Relaxed structures: Fm-3m NaBr(100) on P63mc AlN(10-10)

6 cells of NaBr(100) on 7 of AlN(10-10), with [001] along [1-21-3]; the film is strained by +4.3% and −0.6% in the plane and −0.5% along its normal. The learned potential PET-MAD placed the film on the substrate, for up to three pairs of terminations. DFT then relaxed up to 6 Å on each side of the interface, with the rest of the substrate held and the rest of the film rigid, and the same atoms of each slab alone.

The interface (98 Al, 42 Br, 98 N and 42 Na atoms), relaxed in r2SCAN+rVV10:
280
Lattice="3.1016 4.9718 0 -15.5079 9.9436 0 0 0 50.4" pbc="T T F"
N -3.103 3.088 6.603
N -0.002 3.088 6.603
N -12.408 8.06 6.603
N -9.306 8.06 6.603
N -6.205 8.06 6.603
N -3.103 8.06 6.603
N -12.408 13.031 6.603
Al -6.206 4.838 6.799
Al -3.104 4.838 6.799
Al -0.003 4.838 6.799
Al -12.409 9.81 6.799
Al -9.308 9.81 6.799
Al -6.206 9.81 6.799
Al -12.409 14.782 6.799
Al -1.552 2.504 7.369
Al 1.55 2.504 7.369
N -7.756 5.576 7.432
N -4.655 5.576 7.432
N -1.553 5.576 7.432
N 1.548 5.576 7.432
Al -10.856 7.476 7.369
Al -7.755 7.476 7.369
Al -4.653 7.476 7.369
Al -1.552 7.476 7.369
N -13.96 10.548 7.432
N -10.858 10.548 7.432
N -7.756 10.548 7.432
Al -10.856 12.448 7.369
N -4.654 3.065 9.242
N -1.552 3.065 9.242
N 1.55 3.065 9.242
N -10.857 8.037 9.242
N -7.755 8.037 9.242
N -4.654 8.037 9.242
N -10.857 13.008 9.242
Al -4.654 4.949 9.279
Al -1.552 4.949 9.279
Al 1.55 4.949 9.279
Al -13.958 9.921 9.279
Al -10.857 9.921 9.279
Al -7.755 9.921 9.279
Al -4.654 9.921 9.279
N -0.002 0.586 10.129
Al -3.103 2.49 10.125
Al -0.001 2.49 10.125
N -6.205 5.558 10.129
N -3.103 5.558 10.129
N -0.002 5.558 10.129
Al -9.306 7.461 10.125
Al -6.204 7.461 10.125
Al -3.103 7.461 10.125
N -12.408 10.53 10.129
N -9.306 10.53 10.129
N -6.205 10.53 10.129
Al -12.407 12.433 10.125
Al -9.306 12.433 10.125
N -3.102 3.066 11.923
N 0 3.066 11.923
Al -6.203 4.963 11.923
Al -3.102 4.963 11.923
Al 0 4.963 11.923
N -12.406 8.038 11.923
N -9.305 8.038 11.923
N -6.203 8.038 11.923
N -3.102 8.038 11.923
Al -12.406 9.935 11.923
Al -9.305 9.935 11.923
Al -6.203 9.935 11.923
N -12.406 13.01 11.923
Al -12.406 14.907 11.923
Al -1.551 2.478 12.819
N -7.754 5.552 12.819
N -4.652 5.552 12.819
N -1.551 5.552 12.819
N 1.551 5.552 12.819
Al -10.855 7.449 12.819
Al -7.754 7.449 12.819
Al -4.652 7.449 12.819
Al -1.551 7.449 12.819
N -13.957 10.524 12.819
N -10.855 10.524 12.819
N -7.754 10.524 12.819
Al -13.957 12.421 12.819
Al -10.855 12.421 12.819
N -4.652 3.066 14.609
N -1.551 3.066 14.609
N 1.551 3.066 14.609
Al -4.652 4.963 14.609
Al -1.551 4.963 14.609
Al 1.551 4.963 14.609
N -10.855 8.038 14.609
N -7.754 8.038 14.609
N -4.652 8.038 14.609
Al -13.957 9.935 14.609
Al -10.855 9.935 14.609
Al -7.754 9.935 14.609
Al -4.652 9.935 14.609
N -10.855 13.01 14.609
N 0 0.58 15.505
Al -3.102 2.478 15.505
Al 0 2.478 15.505
N -6.203 5.552 15.505
N -3.102 5.552 15.505
N 0 5.552 15.505
Al -9.305 7.449 15.505
Al -6.203 7.449 15.505
Al -3.102 7.449 15.505
N -12.406 10.524 15.505
N -9.305 10.524 15.505
N -6.203 10.524 15.505
Al -12.406 12.421 15.505
Al -9.305 12.421 15.505
N -3.102 3.066 17.295
N 0 3.066 17.295
Al -6.203 4.963 17.295
Al -3.102 4.963 17.295
Al 0 4.963 17.295
N -12.406 8.038 17.295
N -9.305 8.038 17.295
N -6.203 8.038 17.295
N -3.102 8.038 17.295
Al -12.406 9.935 17.295
Al -9.305 9.935 17.295
Al -6.203 9.935 17.295
N -12.406 13.01 17.295
Al -12.406 14.907 17.295
Al -1.551 2.478 18.191
N -7.754 5.552 18.191
N -4.652 5.552 18.191
N -1.551 5.552 18.191
N 1.551 5.552 18.191
Al -10.855 7.449 18.191
Al -7.754 7.449 18.191
Al -4.652 7.449 18.191
Al -1.551 7.449 18.191
N -13.957 10.524 18.191
N -10.855 10.524 18.191
N -7.754 10.524 18.191
Al -13.957 12.421 18.191
Al -10.855 12.421 18.191
N -4.643 3.065 19.99
N -1.558 3.057 20.003
N 1.539 3.065 19.976
Al -7.75 4.978 19.999
Al -4.66 4.968 19.996
Al -1.555 4.956 19.987
Al 1.557 4.965 19.983
N -4.649 8.041 19.992
N -10.842 8.054 19.981
N -7.756 8.052 19.987
Al -13.953 9.946 19.994
Al -10.854 9.954 19.992
Al -7.751 9.955 19.989
N -10.852 13.017 19.974
N 0.002 5.532 20.846
Al -6.216 7.444 20.848
Al -3.084 7.438 20.848
Al -12.416 12.422 20.83
Al -9.292 12.434 20.835
N 0.003 0.569 20.872
Al -3.102 2.443 20.886
Al 0.001 2.451 20.876
N -3.11 5.544 20.872
N -6.201 5.552 20.906
Al -9.304 7.463 20.881
N -12.402 10.535 20.881
N -9.302 10.544 20.867
N -6.2 10.544 20.862
N -12.403 8.103 22.637
N -12.414 13.032 22.628
Al -0.013 0.021 22.726
N -3.136 3.023 22.739
N 0.015 3.026 22.705
Al -3.1 4.92 22.696
Al 0.011 4.928 22.66
N -9.303 8.111 22.71
N -6.19 8.094 22.667
N -3.082 8.051 22.693
Al -12.4 9.994 22.741
Al -9.276 10.01 22.712
Al -6.201 10.015 22.701
Al -6.226 4.99 22.788
Al -4.646 7.307 23.241
Al -10.857 12.362 23.283
Al -1.582 7.229 23.441
Al -10.88 7.432 23.436
Al -1.544 2.354 23.49
N -1.539 5.448 23.462
N 1.52 5.52 23.518
N -7.781 5.639 23.54
Al -7.736 7.438 23.454
N -10.829 10.6 23.549
N -7.736 10.617 23.516
Al -13.917 12.332 23.459
N -4.629 5.56 23.559
N -13.963 10.524 23.565
Na 0.267 5.155 25.617
Na -3.768 4.678 25.697
Na -9.844 10.406 25.739
Na -6.01 10.802 25.67
Br -11.524 8.014 25.916
Br -7.644 8.427 25.923
Na -14.116 10.149 25.89
Br -13.013 12.902 25.911
Br -1.43 2.821 25.977
Br -2.058 7.042 26.118
Br -6.455 5.227 26.637
Na -4.874 7.695 26.587
Br -14.185 10.207 28.901
Br -10.143 10.936 28.87
Br 0.363 4.598 29.005
Na -12.707 12.739 29
Na -1.257 2.147 29.06
Na -2.139 6.283 29.138
Br -9.184 6.779 29.11
Na -11.631 8.421 29.057
Na -7.595 9.234 29.147
Br -3.701 3.804 29.162
Na -6.416 5.25 29.313
Br -4.918 7.766 29.298
Br -1.273 1.967 32.052
Na -3.858 3.624 32.052
Na 0.277 4.453 32.052
Br -6.443 5.282 32.052
Br -2.307 6.11 32.052
Na -9.027 6.939 32.052
Na -4.892 7.768 32.052
Br -11.612 8.596 32.052
Br -7.476 9.425 32.052
Na -14.196 10.254 32.052
Na -10.061 11.082 32.052
Br -12.646 12.739 32.052
Na -1.273 1.967 34.983
Br -3.858 3.624 34.983
Br 0.277 4.453 34.983
Na -6.443 5.282 34.983
Na -2.307 6.11 34.983
Br -9.027 6.939 34.983
Br -4.892 7.768 34.983
Na -11.612 8.596 34.983
Na -7.476 9.425 34.983
Br -14.196 10.254 34.983
Br -10.061 11.082 34.983
Na -12.646 12.739 34.983
Br -1.273 1.967 37.914
Na -3.858 3.624 37.914
Na 0.277 4.453 37.914
Br -6.443 5.282 37.914
Br -2.307 6.11 37.914
Na -9.027 6.939 37.914
Na -4.892 7.768 37.914
Br -11.612 8.596 37.914
Br -7.476 9.425 37.914
Na -14.196 10.254 37.914
Na -10.061 11.082 37.914
Br -12.646 12.739 37.914
Br -3.858 3.623 40.832
Br 0.278 4.452 40.832
Br -9.027 6.938 40.832
Br -4.892 7.766 40.832
Br -14.196 10.252 40.832
Br -10.061 11.081 40.832
Na -1.261 1.969 40.868
Na -6.43 5.283 40.868
Na -2.295 6.112 40.868
Na -11.599 8.598 40.868
Na -7.464 9.427 40.868
Na -12.633 12.741 40.868
Na -3.851 3.62 43.714
Na 0.284 4.449 43.714
Na -9.021 6.935 43.714
Na -4.885 7.764 43.714
Na -14.19 10.249 43.714
Na -10.055 11.078 43.714
Br -1.269 1.962 43.839
Br -6.438 5.276 43.839
Br -2.303 6.105 43.839
Br -11.608 8.591 43.839
Br -7.472 9.419 43.839
Br -12.641 12.734 43.839

The strained slab of Fm-3m NaBr(100) alone (42 Br and 42 Na atoms), relaxed in r2SCAN+rVV10:
84
Lattice="3.1016 4.9718 0 -15.5079 9.9436 0 0 0 30.72" pbc="T T F"
Br -1.258 1.967 6.507
Br -6.429 5.282 6.506
Br -2.293 6.109 6.504
Br -11.6 8.598 6.509
Br -7.464 9.424 6.508
Br -12.632 12.739 6.508
Na -3.841 3.619 6.635
Na 0.296 4.457 6.637
Na -9.002 6.933 6.64
Na -4.874 7.766 6.633
Na -14.181 10.252 6.639
Na -10.044 11.085 6.634
Na -1.275 1.972 9.472
Br -3.851 3.625 9.513
Br 0.281 4.457 9.51
Na -6.427 5.289 9.475
Na -2.299 6.113 9.477
Br -9.018 6.94 9.512
Br -4.88 7.771 9.51
Na -11.612 8.604 9.474
Na -7.47 9.43 9.467
Br -14.19 10.254 9.514
Br -10.054 11.086 9.511
Na -12.633 12.731 9.473
Br -1.266 1.974 12.43
Na -3.851 3.631 12.43
Na 0.285 4.46 12.43
Br -6.435 5.289 12.43
Br -2.3 6.117 12.43
Na -9.02 6.946 12.43
Na -4.885 7.775 12.43
Br -11.605 8.603 12.43
Br -7.469 9.432 12.43
Na -14.189 10.261 12.43
Na -10.054 11.089 12.43
Br -12.639 12.746 12.43
Na -1.266 1.974 15.361
Br -3.851 3.631 15.361
Br 0.285 4.46 15.361
Na -6.435 5.289 15.361
Na -2.3 6.117 15.361
Br -9.02 6.946 15.361
Br -4.885 7.775 15.361
Na -11.605 8.603 15.361
Na -7.469 9.432 15.361
Br -14.189 10.261 15.361
Br -10.054 11.089 15.361
Na -12.639 12.746 15.361
Br -1.266 1.974 18.292
Na -3.851 3.631 18.292
Na 0.285 4.46 18.292
Br -6.435 5.289 18.292
Br -2.3 6.117 18.292
Na -9.02 6.946 18.292
Na -4.885 7.775 18.292
Br -11.605 8.603 18.292
Br -7.469 9.432 18.292
Na -14.189 10.261 18.292
Na -10.054 11.089 18.292
Br -12.639 12.746 18.292
Na -1.254 1.976 21.245
Br -3.851 3.63 21.21
Br 0.285 4.459 21.21
Na -6.423 5.29 21.245
Na -2.288 6.119 21.245
Br -9.02 6.945 21.21
Br -4.885 7.773 21.21
Na -11.592 8.605 21.245
Na -7.457 9.434 21.245
Br -14.189 10.259 21.21
Br -10.054 11.088 21.21
Na -12.626 12.748 21.245
Na -3.844 3.627 24.092
Na 0.291 4.456 24.092
Na -9.014 6.942 24.092
Na -4.878 7.771 24.092
Na -14.183 10.257 24.092
Na -10.048 11.085 24.092
Br -1.262 1.969 24.216
Br -6.431 5.283 24.216
Br -2.296 6.112 24.216
Br -11.6 8.598 24.216
Br -7.465 9.426 24.216
Br -12.634 12.741 24.216
